Relaxed crystal structures

Li3Ir2Al3 (R3m), relaxed in r2SCAN:
{"group": "R3m", "cell": {"a": 4.226, "c": 20.774}, "sites": [["Li", "3a", 0, 0, 0], ["Li", "3a", 0, 0, 0.1244], ["Li", "3a", 0, 0, 0.4954], ["Ir", "3a", 0, 0, 0.2508], ["Ir", "3a", 0, 0, 0.7442], ["Al", "3a", 0, 0, 0.3736], ["Al", "3a", 0, 0, 0.6212], ["Al", "3a", 0, 0, 0.872]]}

TaIr3Al2 (P4/mmm), relaxed in r2SCAN:
{"group": "P4/mmm", "cell": {"a": 2.914, "c": 10.012}, "sites": [["Ta", "1a", 0, 0, 0], ["Ir", "1d", 0.5, 0.5, 0.5], ["Ir", "2h", 0.5, 0.5, 0.1906], ["Al", "2g", 0, 0, 0.3443]]}

TaIr3Al2 (P-3m1), relaxed in r2SCAN:
{"group": "P-3m1", "cell": {"a": 4.375, "c": 5.34}, "sites": [["Ta", "1a", 0, 0, 0], ["Ir", "1b", 0, 0, 0.5], ["Ir", "2d", "1/3", "2/3", 0.8363], ["Al", "2d", "1/3", "2/3", 0.3417]]}
